Relaxed point defects in SrGa2Se4 (Cccm)

Each is one defect in a periodic cell, named by the atoms that it adds and removes. Nearby atoms may have rearranged, and its site needn't be the most stable one. Unless it was free, the lattice is the bulk crystal's, which may come from another functional.

Se in place of one Sr atom (Ga16Se33Sr7, charge +3, atomic moments summing to 0.7 μB), relaxed in r2SCAN+rVV10:
56
Lattice="-12.5211 0 0 -6.2606 -10.871 0 -6.2606 0 10.9202" pbc="T T T"
Se -13.987 -10.038 0.027
Ga -9.401 -8.362 0.023
Se -7.918 -6.412 0.045
Se -11.06 -0.88 0.002
Ga -15.685 -8.362 0.061
Ga -6.29 -8.182 0.149
Se -7.762 -10.091 0.181
Se -7.873 -2.711 1.726
Se -10.972 -8.148 1.843
Se -14.099 -2.681 1.774
Se -17.213 -8.291 1.972
Sr -15.682 -5.432 2.603
Sr -9.531 -5.339 2.58
Sr -6.227 -0.02 2.684
Se -14.035 -8.11 3.525
Se -4.745 -2.757 3.463
Se -18.711 -10.554 3.642
Se -11.032 -2.299 3.569
Se -7.653 -8.361 3.717
Ga -15.702 -2.692 5.242
Ga -15.561 -8.085 5.32
Se -14.122 -4.53 5.323
Se -7.976 -4.514 5.29
Ga -12.49 -8.08 5.407
Se -10.78 -6.384 5.369
Ga -12.466 -2.835 5.445
Ga -6.262 -2.82 5.371
Ga -9.393 -2.488 5.406
Se -13.97 -0.818 5.427
Se -7.692 -0.835 5.426
Se -11.051 -10.054 5.486
Se -17.318 -9.926 5.545
Ga -9.377 -8.391 5.549
Se -17.104 -6.216 5.462
Ga -18.798 -7.828 5.692
Se -14.109 -8.175 7.232
Se -17.141 -2.695 7.167
Se -10.929 -2.69 7.265
Se -20.377 -8.161 7.419
Sr -9.407 -5.427 8.145
Sr -15.572 -5.448 8.196
Sr -6.331 -0.043 8.239
Sr -12.556 -0.044 8.322
Se -14.07 -2.752 8.949
Se -7.827 -2.766 8.991
Se -17.2 -8.221 9.055
Se -11.026 -8.214 9.183
Se -10.897 -4.609 10.831
Se -17.149 -4.538 10.802
Ga -12.547 -2.871 10.843
Ga -9.383 -2.673 10.841
Ga -15.667 -2.574 10.761
Ga -18.778 -8.069 10.907
Se -20.489 -6.385 10.887
Ga -18.802 -2.79 10.863
Se -11.045 -0.943 10.896

Se in place of one Sr atom (Ga16Se33Sr7, charge -1, atomic moments summing to 0.7 μB), relaxed in r2SCAN+rVV10:
56
Lattice="-12.5211 0 0 -6.2606 -10.871 0 -6.2606 0 10.9202" pbc="T T T"
Se -7.743 -9.993 0.023
Ga -15.697 -8.197 0.014
Ga -12.621 -2.771 0.048
Ga -6.277 -8.069 0.05
Se -11.107 -0.872 0.087
Se -10.966 -8.152 1.783
Se -14.296 -2.664 1.765
Se -7.844 -2.739 1.785
Se -17.213 -8.122 1.855
Sr -15.716 -5.408 2.646
Sr -12.485 -10.84 2.698
Sr -9.348 -5.485 2.65
Se -11.595 -3.209 3.345
Se -7.865 -8.134 3.535
Se -14.1 -8.14 3.602
Se -4.731 -2.69 3.61
Se -10.226 -1.368 3.603
Ga -18.826 -8.028 5.328
Ga -9.38 -8.175 5.386
Se -17.167 -6.298 5.411
Se -10.908 -6.253 5.425
Se -8.037 -4.371 5.385
Se -14.015 -0.882 5.408
Se -17.313 -9.945 5.522
Se -11.004 -9.925 5.451
Ga -15.649 -8.224 5.462
Ga -12.53 -8.013 5.45
Se -14.292 -4.595 5.494
Ga -12.653 -2.863 5.512
Ga -6.245 -2.777 5.47
Ga -15.688 -2.567 5.476
Ga -9.291 -2.3 5.638
Se -7.53 -0.701 5.637
Se -20.339 -8.076 7.237
Se -14.083 -8.104 7.299
Se -17.242 -2.727 7.33
Se -11.001 -2.664 7.252
Sr -9.395 -5.416 8.146
Sr -18.922 -10.831 8.163
Sr -15.735 -5.446 8.196
Sr -12.434 -10.807 8.313
Se -17.263 -8.156 9.015
Se -14.176 -2.708 9.013
Se -7.854 -2.687 9.019
Se -10.979 -8.098 9.072
Ga -15.657 -8.305 10.836
Se -10.952 -4.57 10.795
Ga -12.59 -2.835 10.823
Ga -9.478 -2.609 10.814
Se -11.146 -0.872 10.821
Se -20.302 -9.949 10.917
Ga -18.8 -8.016 10.875
Se -20.441 -6.27 10.868
Se -14.212 -6.319 10.859
Se -17.198 -4.537 10.896
Ga -15.73 -2.58 10.87

Se in place of one Sr atom (Ga16Se33Sr7, charge -3, atomic moments summing to 0.6 μB), relaxed in r2SCAN+rVV10:
56
Lattice="-12.5211 0 0 -6.2606 -10.871 0 -6.2606 0 10.9202" pbc="T T T"
Ga -15.631 -8.25 0.007
Ga -6.232 -8.079 0.023
Ga -3.129 -2.672 0.007
Ga -12.543 -2.774 0.071
Se -17.176 -8.158 1.824
Se -10.927 -8.144 1.792
Se -7.827 -2.677 1.794
Se -14.153 -2.825 1.853
Sr -12.516 -10.82 2.739
Sr -9.424 -5.355 2.711
Sr -15.659 -5.547 2.774
Se -12.857 -0.035 3.077
Se -7.912 -7.84 3.546
Se -10.896 -2.781 3.634
Se -4.728 -2.755 3.639
Se -14.11 -8.221 3.691
Se -17.55 -10.097 4.911
Ga -18.753 -8.002 5.261
Se -10.989 -9.939 5.437
Ga -9.365 -8.15 5.397
Ga -12.51 -2.829 5.405
Ga -12.541 -8.011 5.466
Se -17.094 -6.312 5.492
Se -10.899 -6.251 5.467
Se -14.149 -4.605 5.458
Se -7.875 -4.573 5.511
Ga -6.259 -2.832 5.505
Ga -15.684 -2.698 5.502
Ga -9.385 -2.666 5.463
Se -14.084 -0.96 5.502
Se -7.743 -0.887 5.486
Ga -15.698 -8.575 5.787
Se -20.282 -8.136 7.217
Se -10.957 -2.712 7.307
Se -17.242 -2.75 7.358
Se -13.821 -8.003 7.471
Sr -18.724 -10.831 8.023
Sr -12.486 -10.819 8.197
Sr -15.623 -5.469 8.162
Sr -9.378 -5.454 8.186
Se -17.216 -8.139 9.015
Se -14.078 -2.699 9.021
Se -10.901 -8.146 9.073
Se -7.819 -2.723 9.082
Se -13.988 -9.991 10.85
Se -20.203 -9.984 10.865
Ga -15.619 -8.28 10.853
Ga -18.751 -8.029 10.885
Se -20.403 -6.294 10.902
Se -14.165 -6.31 10.901
Se -10.908 -4.597 10.887
Se -17.123 -4.527 10.895
Ga -12.531 -2.831 10.873
Ga -15.671 -2.553 10.85
Se -17.32 -0.859 10.919
Se -11.04 -0.903 10.877

Se in place of one Ga atom (Ga15Se33Sr8, charge +3), loosely relaxed in r2SCAN+rVV10:
56
Lattice="-12.5211 0 0 -6.2606 -10.871 0 -6.2606 0 10.9202" pbc="T T T"
Se -7.612 -9.748 0.018
Ga -9.502 -8.171 -0.001
Se -10.513 -4.724 0.002
Ga -3.162 -2.693 0.003
Ga -9.277 -2.582 0
Se -6.097 -7.894 0.068
Se -16.955 -8.295 1.887
Se -10.959 -8.168 1.883
Se -14.074 -2.728 1.854
Se -7.781 -2.724 1.863
Sr -6.248 -0.054 2.724
Sr -15.64 -5.413 2.759
Sr -9.423 -5.402 2.923
Sr -12.512 -0.054 2.868
Se -14.307 -8.244 3.549
Se -7.836 -8.156 3.594
Se -10.968 -2.718 3.614
Se -4.707 -2.742 3.594
Se -11.103 -9.987 5.4
Ga -9.449 -8.26 5.407
Ga -12.594 -8.06 5.428
Se -17.223 -6.324 5.422
Se -14.17 -4.567 5.407
Ga -6.263 -2.827 5.446
Ga -15.668 -2.618 5.43
Se -7.765 -0.888 5.43
Se -17.364 -9.993 5.517
Ga -15.732 -8.259 5.502
Ga -18.864 -8.058 5.488
Se -10.96 -6.329 5.48
Se -7.909 -4.562 5.508
Ga -12.522 -2.835 5.47
Ga -9.409 -2.616 5.469
Se -14.024 -0.893 5.475
Se -20.501 -8.206 7.331
Se -14.099 -8.141 7.297
Se -17.219 -2.695 7.294
Se -10.957 -2.738 7.314
Sr -15.711 -5.393 7.984
Sr -6.28 -0.049 8.052
Sr -9.385 -5.417 8.153
Sr -12.51 -0.049 8.174
Se -17.207 -8.172 9.021
Se -14.053 -2.721 9.049
Se -10.846 -8.26 9.143
Se -7.836 -2.715 9.054
Se -20.138 -10.064 10.901
Ga -21.668 -8.295 10.916
Ga -18.712 -8.054 10.907
Se -20.357 -6.299 10.902
Se -14.665 -5.972 10.909
Se -10.884 -4.645 10.918
Ga -12.508 -2.859 10.913
Ga -18.927 -2.579 10.906
Se -17.277 -0.907 10.915
Se -10.986 -0.912 10.914

Sr in place of one Se atom (Ga16Se31Sr9, charge +2), relaxed in r2SCAN+rVV10:
56
Lattice="-12.5211 0 0 -6.2606 -10.871 0 -6.2606 0 10.9202" pbc="T T T"
Se -14.129 -10.017 0.022
Se -7.578 -9.99 0.007
Ga -15.894 -8.281 0.03
Ga -9.317 -8.337 0.032
Ga -3.112 -2.603 0.04
Se -10.996 -0.898 0.016
Se -4.824 -0.934 0.01
Ga -5.941 -8.108 0.094
Se -7.805 -6.388 0.092
Se -4.556 -4.621 0.127
Se -10.965 -8.277 1.819
Se -14.027 -2.667 1.847
Se -7.843 -2.829 1.865
Sr -9.935 -5.484 2.693
Sr -6.265 -5.438 2.724
Sr -6.258 -0.083 2.704
Sr -12.597 -0.025 2.73
Sr -14.995 -5.413 2.777
Se -14.03 -8.269 3.554
Se -7.817 -8.114 3.563
Se -4.643 -2.827 3.632
Se -10.997 -2.685 3.618
Se -17.059 -6.37 5.243
Se -17.313 -10.045 5.374
Se -10.973 -10.038 5.411
Ga -15.608 -8.378 5.367
Ga -18.756 -8.093 5.431
Se -7.924 -4.596 5.371
Ga -9.385 -2.597 5.419
Se -7.688 -0.915 5.446
Ga -9.372 -8.256 5.477
Ga -12.513 -8.142 5.463
Se -10.916 -6.352 5.487
Ga -6.237 -2.861 5.496
Ga -12.485 -2.791 5.528
Ga -15.627 -2.698 5.534
Se -14.04 -0.904 5.488
Se -14.067 -4.589 5.583
Se -14.13 -8.241 7.259
Se -20.279 -8.129 7.274
Se -17.219 -2.819 7.34
Se -10.877 -2.698 7.321
Sr -15.61 -5.535 8.212
Sr -9.394 -5.475 8.191
Sr -12.548 -0.014 8.209
Sr -6.193 -0.004 8.18
Se -10.957 -8.152 8.872
Se -17.174 -8.215 9.101
Se -14.064 -2.802 9.077
Se -7.87 -2.723 9.077
Se -17.168 -4.588 10.838
Ga -18.826 -8.147 10.901
Se -20.499 -6.406 10.896
Ga -12.522 -2.886 10.914
Ga -18.778 -2.804 10.865
Ga -15.649 -2.675 10.892

Sr in place of one Se atom (Ga16Se31Sr9, charge +4), loosely relaxed in r2SCAN+rVV10:
56
Lattice="-12.5211 0 0 -6.2606 -10.871 0 -6.2606 0 10.9202" pbc="T T T"
Se -7.836 -6.324 0.037
Se -10.896 -4.599 0.023
Se -4.625 -4.563 0.045
Ga -12.574 -2.863 -0.001
Se -7.75 -10.046 0.111
Ga -9.327 -8.265 0.075
Ga -6.279 -8.125 0.079
Ga -15.842 -7.862 0.085
Ga -11.979 -7.028 0.094
Se -14.191 -6.203 0.06
Ga -6.242 -2.8 0.095
Ga -9.338 -2.56 0.081
Ga -3.151 -2.613 0.093
Se -4.796 -0.832 0.098
Se -17.187 -8.184 1.939
Se -10.899 -8.072 1.925
Se -14.06 -2.73 1.886
Se -7.829 -2.649 1.911
Sr -9.238 -5.457 2.812
Sr -12.509 -0.099 2.808
Sr -12.399 -10.836 2.853
Sr -15.692 -5.371 2.864
Se -14.003 -8.109 3.621
Se -10.991 -2.822 3.622
Se -4.659 -2.671 3.647
Se -7.779 -8.241 3.69
Se -17.146 -10.017 5.385
Ga -15.586 -8.196 5.446
Ga -9.381 -2.714 5.416
Se -7.807 -0.904 5.381
Ga -9.329 -8.274 5.517
Ga -18.715 -8.144 5.506
Ga -12.502 -7.976 5.517
Se -17.156 -6.331 5.539
Se -10.78 -6.333 5.513
Se -14.172 -4.592 5.523
Se -7.815 -4.596 5.492
Ga -12.478 -2.92 5.516
Ga -6.255 -2.794 5.456
Ga -15.631 -2.651 5.487
Se -11.045 -9.996 5.595
Se -13.936 -0.917 5.582
Se -14.07 -8.078 7.343
Se -10.885 -2.831 7.325
Se -17.237 -2.679 7.346
Se -20.268 -8.297 7.422
Sr -15.662 -0.072 8.098
Sr -11.856 -0.035 8.118
Sr -15.587 -5.403 8.209
Sr -9.339 -5.439 8.156
Sr -6.871 -0.039 8.162
Se -10.921 -8.228 9.109
Se -17.17 -8.044 9.147
Se -7.901 -2.771 9.117
Se -14.055 -2.6 9.134
Se -17.32 -0.905 10.859

Sr in place of one Se atom (Ga16Se31Sr9, charge -2), relaxed in r2SCAN+rVV10:
56
Lattice="-12.5211 0 0 -6.2606 -10.871 0 -6.2606 0 10.9202" pbc="T T T"
Se -4.707 -4.545 0.014
Se -13.891 -9.98 0.079
Se -11.17 -0.823 0.107
Ga -15.735 -8.079 0.509
Ga -6.106 -8.248 0.562
Se -10.839 -8.051 1.717
Se -14.178 -2.816 1.824
Se -7.891 -2.527 1.846
Sr -19.662 -10.805 2.609
Sr -9.396 -5.339 2.623
Sr -12.053 -10.733 2.656
Sr -15.526 -5.599 2.68
Sr -15.771 -10.432 2.77
Se -13.789 -8.096 3.421
Se -7.914 -7.931 3.509
Se -4.79 -2.797 3.551
Se -11.038 -2.586 3.567
Se -17.881 -10.19 5.018
Ga -18.748 -7.977 5.283
Se -17.029 -6.372 5.334
Ga -9.369 -8.099 5.425
Ga -12.514 -7.945 5.439
Se -10.876 -6.184 5.407
Se -14.167 -4.551 5.414
Se -8.042 -4.453 5.432
Ga -6.349 -2.777 5.399
Ga -12.634 -2.701 5.421
Ga -9.478 -2.494 5.443
Se -7.781 -0.745 5.376
Se -10.958 -9.896 5.479
Ga -15.812 -2.728 5.464
Se -14.293 -0.91 5.474
Ga -15.507 -8.653 5.615
Se -20.272 -8.015 7.208
Se -17.377 -2.763 7.307
Se -11.046 -2.596 7.267
Se -13.742 -7.89 7.455
Sr -18.893 -10.758 8.101
Sr -15.625 -5.5 8.124
Sr -12.423 -10.62 8.24
Sr -9.492 -5.536 8.258
Se -17.258 -8.115 8.976
Se -7.854 -2.717 9.029
Se -14.159 -2.629 9.045
Se -10.825 -8.168 9.349
Se -14.243 -10.143 10.671
Ga -15.57 -8.192 10.758
Se -20.293 -6.135 10.832
Ga -9.434 -2.639 10.845
Se -11.049 -0.875 10.803
Ga -18.788 -7.97 10.885
Se -14.126 -6.29 10.88
Se -17.095 -4.49 10.863
Ga -18.861 -2.88 10.905
Ga -12.581 -2.751 10.891
Ga -15.705 -2.511 10.887

Sr in place of one Se atom (Ga16Se31Sr9, charge -4), loosely relaxed in r2SCAN+rVV10:
56
Lattice="-12.5211 0 0 -6.2606 -10.871 0 -6.2606 0 10.9202" pbc="T T T"
Ga -15.724 -8.435 0.017
Se -4.56 -4.389 0.001
Ga -6.239 -2.751 0.009
Sr -8.44 -0.407 0.048
Ga -9.545 -3.129 0.056
Ga -3.061 -2.046 0.073
Se -10.926 -8.097 1.944
Se -17.449 -7.985 1.94
Se -13.825 -2.888 2.052
Se -7.507 -2.575 2.109
Sr -15.636 -5.377 2.562
Sr -12.608 -0.001 2.601
Sr -9.421 -5.391 2.659
Sr -12.126 -10.83 2.925
Se -13.982 -8.157 3.576
Se -7.875 -8.131 3.631
Se -10.829 -2.68 3.588
Se -4.522 -2.686 3.665
Se -17.227 -9.949 5.263
Ga -15.588 -8.209 5.379
Ga -18.738 -8 5.378
Se -17.07 -6.268 5.399
Se -7.793 -4.564 5.434
Ga -12.39 -2.828 5.433
Ga -9.245 -2.6 5.404
Se -13.866 -0.857 5.429
Ga -9.328 -8.202 5.535
Ga -12.471 -8.005 5.499
Se -10.812 -6.264 5.496
Se -14.042 -4.573 5.488
Ga -6.132 -2.825 5.478
Ga -15.503 -2.614 5.51
Se -7.6 -0.849 5.481
Se -10.957 -9.949 5.647
Se -20.228 -8.133 7.321
Se -14.102 -8.122 7.264
Se -17.092 -2.677 7.324
Se -10.797 -2.676 7.253
Sr -18.447 -10.821 7.977
Sr -15.664 -5.398 8.213
Sr -12.615 -10.858 8.3
Sr -9.387 -5.366 8.357
Se -17.159 -8.109 8.92
Se -7.681 -2.802 8.891
Se -13.891 -2.605 8.891
Se -11.173 -8.001 8.985
Se -17.516 -4.968 10.824
Se -14.107 -9.888 10.916
Ga -19.109 -8.406 10.864
Ga -15.829 -8.195 10.905
Ga -12.575 -7.925 10.916
Se -20.632 -6.323 10.914
Se -14.293 -6.224 10.906
Ga -18.925 -3.048 10.892
Se -17.607 -0.95 10.898
Se -11.685 -0.437 10.889

Sr in place of one Se atom (Ga16Se31Sr9, charge +3, atomic moments summing to 0.5 μB), loosely relaxed in r2SCAN+rVV10:
56
Lattice="-12.5211 0 0 -6.2606 -10.871 0 -6.2606 0 10.9202" pbc="T T T"
Ga -15.54 -8.535 0.044
Se -14.287 -6.375 0.044
Se -7.805 -6.3 0.046
Se -10.885 -4.579 0.024
Se -7.753 -10.005 0.124
Ga -9.314 -8.214 0.085
Ga -6.198 -8.099 0.084
Ga -12.045 -7.005 0.073
Se -4.662 -4.533 0.052
Ga -6.244 -2.755 0.097
Ga -3.155 -2.616 0.093
Ga -9.352 -2.539 0.076
Se -4.778 -0.805 0.11
Se -17.129 -8.252 1.883
Se -10.914 -8.022 1.909
Se -14.067 -2.745 1.892
Se -7.84 -2.61 1.911
Sr -12.412 -10.81 2.837
Sr -15.707 -5.452 2.774
Sr -9.241 -5.429 2.813
Sr -12.492 -0.043 2.795
Se -14.004 -8.119 3.628
Se -10.98 -2.783 3.642
Se -4.68 -2.686 3.641
Se -7.784 -8.207 3.676
Se -17.162 -10.005 5.415
Ga -15.593 -8.191 5.446
Se -7.793 -0.886 5.412
Ga -9.333 -8.257 5.502
Ga -18.719 -8.118 5.488
Ga -12.498 -7.983 5.519
Se -17.15 -6.314 5.516
Se -10.792 -6.319 5.518
Se -14.178 -4.574 5.488
Se -7.839 -4.577 5.53
Ga -12.487 -2.895 5.522
Ga -6.257 -2.789 5.468
Ga -9.385 -2.683 5.456
Ga -15.638 -2.633 5.468
Se -11.033 -9.993 5.571
Se -13.948 -0.896 5.576
Se -14.075 -8.063 7.334
Se -10.906 -2.81 7.345
Se -17.222 -2.656 7.345
Se -20.267 -8.272 7.397
Sr -15.668 -0.011 8.141
Sr -18.147 -10.862 8.155
Sr -13.114 -10.864 8.209
Sr -9.403 -5.495 8.239
Sr -15.568 -5.379 8.206
Se -10.955 -8.273 9.098
Se -17.154 -8.004 9.149
Se -7.91 -2.775 9.111
Se -14.06 -2.558 9.134
Ga -18.853 -2.881 10.919
Se -17.354 -0.909 10.857

Sr in place of one Se atom (Ga16Se31Sr9, charge +1, atomic moments summing to 0.6 μB), relaxed in r2SCAN+rVV10:
56
Lattice="-12.5211 0 0 -6.2606 -10.871 0 -6.2606 0 10.9202" pbc="T T T"
Ga -9.33 -8.338 0.02
Ga -3.091 -2.573 0.027
Se -10.981 -0.894 0.013
Se -7.983 -6.312 0.095
Se -4.536 -4.608 0.112
Ga -15.798 -8.238 0.246
Ga -6.007 -8.081 0.353
Se -10.97 -8.291 1.818
Se -14.023 -2.663 1.848
Se -7.829 -2.842 1.857
Sr -6.263 -5.525 2.639
Sr -18.85 -10.856 2.677
Sr -15.006 -5.453 2.687
Sr -9.941 -5.5 2.664
Sr -6.262 -0.081 2.684
Se -14.032 -8.276 3.552
Se -7.848 -8.136 3.569
Se -4.657 -2.839 3.609
Se -10.987 -2.686 3.608
Se -17.074 -6.373 5.225
Se -17.316 -10.044 5.36
Se -10.992 -10.04 5.44
Ga -15.615 -8.369 5.363
Ga -18.77 -8.096 5.422
Se -7.918 -4.614 5.359
Ga -9.377 -2.62 5.415
Ga -9.383 -8.265 5.485
Ga -12.52 -8.134 5.46
Se -10.912 -6.354 5.501
Se -14.087 -4.597 5.534
Ga -6.24 -2.873 5.478
Ga -12.487 -2.808 5.508
Ga -15.632 -2.697 5.498
Se -14.031 -0.913 5.464
Se -7.69 -0.925 5.454
Se -14.133 -8.22 7.254
Se -20.284 -8.149 7.276
Se -17.212 -2.803 7.316
Se -10.883 -2.727 7.307
Sr -12.442 -10.807 8.239
Sr -15.624 -5.53 8.214
Sr -9.402 -5.528 8.238
Sr -12.533 -0.017 8.204
Se -17.157 -8.231 9.065
Se -10.977 -8.121 9.103
Se -14.054 -2.804 9.064
Se -7.864 -2.706 9.057
Se -20.33 -6.318 10.837
Se -17.184 -4.569 10.825
Se -20.284 -10.043 10.902
Se -13.94 -10.042 10.918
Ga -18.794 -8.148 10.867
Ga -12.51 -2.879 10.904
Ga -18.784 -2.794 10.855
Ga -15.642 -2.684 10.886
Se -11.075 -0.93 10.918

Sr in place of one Se atom (Ga16Se31Sr9, charge -3, atomic moments summing to 0.6 μB), loosely relaxed in r2SCAN+rVV10:
56
Lattice="-12.5211 0 0 -6.2606 -10.871 0 -6.2606 0 10.9202" pbc="T T T"
Ga -9.513 -2.965 0.018
Ga -6.252 -2.793 0.001
Ga -3.064 -2.051 0.026
Sr -8.394 -0.208 0.061
Se -10.904 -8.105 1.944
Se -17.385 -8.009 1.921
Se -13.851 -2.848 2.041
Se -7.743 -2.676 1.967
Sr -18.851 -10.869 2.624
Sr -15.617 -5.388 2.555
Sr -9.403 -5.45 2.714
Sr -12.127 -10.813 2.939
Se -13.977 -8.178 3.568
Se -7.854 -8.148 3.638
Se -10.863 -2.706 3.609
Se -4.608 -2.721 3.625
Se -17.227 -9.97 5.27
Ga -15.585 -8.23 5.371
Ga -18.73 -8.014 5.393
Se -17.066 -6.286 5.394
Ga -12.43 -2.837 5.44
Ga -9.293 -2.612 5.434
Se -13.904 -0.872 5.442
Ga -9.321 -8.215 5.537
Ga -12.47 -8.021 5.495
Se -10.816 -6.283 5.501
Se -14.08 -4.578 5.47
Se -7.832 -4.575 5.451
Ga -6.172 -2.844 5.483
Ga -15.555 -2.625 5.472
Se -7.633 -0.869 5.467
Se -10.951 -9.965 5.644
Se -20.227 -8.144 7.33
Se -14.101 -8.147 7.259
Se -17.117 -2.707 7.304
Se -10.861 -2.69 7.29
Sr -18.438 -10.792 7.978
Sr -15.656 -5.451 8.193
Sr -12.585 -10.86 8.281
Sr -9.369 -5.361 8.341
Se -7.634 -2.811 8.888
Se -17.177 -8.097 8.97
Se -11.176 -7.958 8.958
Se -14.053 -2.652 8.988
Se -14.062 -9.919 10.912
Ga -19.077 -8.365 10.91
Ga -21.937 -8.299 10.858
Ga -15.783 -8.216 10.915
Ga -12.542 -7.94 10.918
Se -20.491 -6.218 10.898
Se -14.263 -6.25 10.919
Se -17.319 -4.822 10.9
Se -10.82 -4.405 10.915
Ga -18.933 -3.031 10.911
Se -17.518 -0.966 10.908
Se -11.725 -0.487 10.909

Sr in place of one Ga atom (Ga15Se32Sr9, charge -1), loosely relaxed in r2SCAN+rVV10:
56
Lattice="-12.5211 0 0 -6.2606 -10.871 0 -6.2606 0 10.9202" pbc="T T T"
Se -13.881 -10.08 -0.001
Ga -12.475 -8.083 0.001
Sr -6.125 -7.558 0.005
Ga -9.506 -2.633 -0.001
Ga -3.183 -2.602 -0.001
Se -7.917 -2.746 1.846
Se -10.957 -8.217 1.87
Se -14.192 -2.681 1.87
Se -16.791 -8.384 2.056
Sr -18.794 -10.817 2.677
Sr -15.566 -5.517 2.71
Sr -9.571 -5.417 2.735
Sr -6.258 -0.016 2.748
Se -7.781 -8.112 3.549
Se -10.995 -2.689 3.615
Se -4.723 -2.745 3.606
Se -13.928 -8.136 3.691
Se -17.226 -10.006 5.444
Ga -18.694 -8.053 5.363
Se -17.057 -6.319 5.394
Se -7.931 -4.545 5.444
Se -14.013 -0.868 5.449
Se -10.965 -10.004 5.471
Ga -15.559 -8.271 5.462
Ga -9.299 -8.27 5.453
Ga -12.433 -8.051 5.548
Se -10.795 -6.318 5.522
Se -14.192 -4.545 5.47
Ga -12.539 -2.82 5.467
Ga -6.279 -2.82 5.452
Ga -15.68 -2.598 5.451
Ga -9.42 -2.599 5.461
Se -7.753 -0.868 5.467
Se -20.186 -8.133 7.222
Se -17.249 -2.683 7.299
Se -10.977 -2.74 7.309
Se -14.037 -8.107 7.364
Sr -12.533 -10.813 8.237
Sr -9.306 -5.517 8.206
Sr -15.834 -5.413 8.177
Sr -12.52 -0.014 8.169
Se -10.538 -8.377 8.865
Se -17.233 -8.209 9.042
Se -7.94 -2.678 9.044
Se -14.186 -2.739 9.067
Se -14.093 -10.048 10.916
Ga -21.827 -8.399 10.919
Ga -15.661 -8.29 10.911
Se -20.399 -6.361 10.919
Se -14.734 -6.059 10.912
Se -10.932 -4.614 10.918
Se -17.37 -4.475 10.918
Ga -12.636 -2.889 10.914
Ga -18.924 -2.718 10.914
Se -11.144 -0.959 10.917
Se -17.36 -0.838 10.917

Ga in place of one Se atom (Ga17Se31Sr8, charge +1), relaxed in r2SCAN+rVV10:
56
Lattice="-12.5211 0 0 -6.2606 -10.871 0 -6.2606 0 10.9202" pbc="T T T"
Se -7.809 -9.939 0.001
Ga -6.35 -7.978 0.002
Se -7.96 -6.21 0.012
Ga -3.121 -2.635 0.03
Ga -6.24 -2.547 0.075
Se -11.227 -0.816 0.074
Se -4.624 -0.753 0.095
Ga -9.478 -2.414 0.194
Se -17.323 -8.186 1.834
Se -11.028 -8.132 1.772
Se -14.085 -2.861 1.865
Se -7.812 -2.527 1.916
Sr -15.683 -5.529 2.652
Sr -12.67 -0.04 2.732
Sr -9.402 -5.47 2.767
Sr -12.289 -10.857 2.883
Se -14.02 -8.189 3.544
Se -10.945 -2.779 3.612
Se -4.666 -2.763 3.64
Se -7.88 -8.219 3.669
Se -17.214 -10.039 5.258
Ga -15.614 -8.262 5.354
Se -17.164 -6.367 5.407
Ga -18.769 -8.15 5.455
Ga -12.516 -8.081 5.46
Se -10.822 -6.389 5.501
Se -14.175 -4.598 5.475
Se -7.864 -4.628 5.475
Ga -12.502 -2.889 5.457
Ga -6.224 -2.877 5.498
Ga -9.366 -2.697 5.451
Ga -15.623 -2.616 5.483
Se -13.931 -0.919 5.518
Se -7.731 -0.942 5.482
Se -11.037 -10.053 5.57
Ga -9.368 -8.355 5.553
Se -14.132 -8.17 7.249
Se -10.925 -2.853 7.303
Se -17.18 -2.711 7.341
Se -20.284 -8.355 7.391
Sr -18.112 -10.862 8.027
Sr -15.694 -5.443 8.119
Sr -9.366 -5.53 8.239
Sr -6.342 -0.001 8.214
Se -17.126 -8.061 8.971
Se -11.197 -8.059 8.986
Se -7.854 -2.775 9.08
Se -14.163 -1.761 9.298
Ga -20.475 -10.173 10.296
Ga -18.769 -8.325 10.742
Ga -22.188 -8.524 10.811
Ga -15.682 -8.178 10.906
Se -20.54 -6.662 10.873
Se -17.008 -4.458 10.889
Se -11.018 -4.444 10.873
Ga -18.82 -2.877 10.916

Ga in place of one Se atom (Ga17Se31Sr8, charge +3), relaxed in r2SCAN+rVV10:
56
Lattice="-12.5211 0 0 -6.2606 -10.871 0 -6.2606 0 10.9202" pbc="T T T"
Ga -12.087 -7.239 0.038
Se -4.829 -0.731 0.039
Ga -6.277 -2.665 0.08
Se -11.097 -0.953 0.11
Ga -9.481 -2.757 0.295
Se -17.146 -8.236 1.805
Se -14.11 -2.751 1.804
Se -10.877 -8.109 1.858
Se -7.807 -2.687 1.959
Sr -9.269 -5.503 2.841
Sr -15.711 -5.437 2.753
Sr -12.6 -0.025 2.803
Sr -12.349 -10.85 2.892
Se -14.017 -8.161 3.542
Se -7.799 -8.202 3.642
Se -10.949 -2.781 3.577
Se -4.675 -2.723 3.631
Se -17.2 -10.014 5.353
Ga -15.585 -8.251 5.38
Ga -12.487 -8.067 5.433
Se -17.127 -6.346 5.431
Se -14.166 -4.572 5.448
Ga -12.505 -2.861 5.431
Ga -9.383 -2.667 5.426
Se -7.749 -0.914 5.435
Se -10.992 -10.019 5.521
Ga -9.333 -8.297 5.515
Ga -18.745 -8.105 5.471
Se -10.824 -6.354 5.466
Se -7.864 -4.592 5.495
Ga -6.235 -2.843 5.484
Ga -15.639 -2.61 5.49
Se -13.964 -0.898 5.51
Se -14.066 -8.152 7.262
Se -10.947 -2.775 7.283
Se -17.205 -2.714 7.338
Se -20.278 -8.239 7.361
Sr -18.414 -10.848 8.012
Sr -15.621 -5.458 8.073
Sr -9.421 -5.459 8.127
Sr -6.382 -0.016 8.111
Se -10.97 -8.205 9.02
Se -7.927 -2.703 9.027
Se -17.178 -8.077 9.08
Se -14.282 -2.192 9.261
Ga -21.432 -10.831 10.291
Ga -21.937 -8.369 10.847
Ga -18.953 -3.025 10.831
Se -13.955 -10.003 10.917
Ga -15.56 -8.262 10.909
Ga -12.492 -8.04 10.911
Se -20.53 -6.413 10.902
Se -14.132 -6.27 10.896
Se -17.192 -4.661 10.854
Se -10.97 -4.461 10.866
Ga -9.463 -2.538 10.914
